BaInNH2 (P-6m2)

This crystal was built from CaScNH2 (P-6m2; itself a randomly generated crystal) by replacing Sc by In, then replacing Ca by Ba.

We optimised the atoms and lattice with plane-wave rev-vdW-DF2 in VASP, keeping the symmetry.

Computing times, on virtual CPUs of a shared server
Method | k-points | One run
rev-vdW-DF2 (VASP) | 12×12×4 | 4.3 min on 1 CPU
TPSS (VASP) | 12×12×4 | 8.5 min on 1 CPU
One run is the wall time to compute the 5-atom cell from scratch, at fixed geometry with those k-points, plus any analysis of its bands, orbitals and charges, which differs between methods.

A machine-learned potential finds that this structure, once disturbed, distorts and gains at least 404 meV per atom.

The crystal is hexagonal (P-6m2). Its primitive cell in extended XYZ format, in Å:
5
Lattice="3.6925 0 0 -1.8462 3.1978 0 0 0 9.3244" pbc="T T T"
H 0 0 5.949
H 0 0 3.375
N 0 0 0
Ba 1.846 1.066 4.662
In 0 2.132 0

Ba has 6 H at 2.49 Å; In has 3 N at 2.13 Å.

Method | Formation energy (eV/atom) | Volume per atom (Å³)
rev-vdW-DF2 | 0.141 | 22.02

It has no band gap in rev-vdW-DF2.

In rev-vdW-DF2 it is unstable against its elements.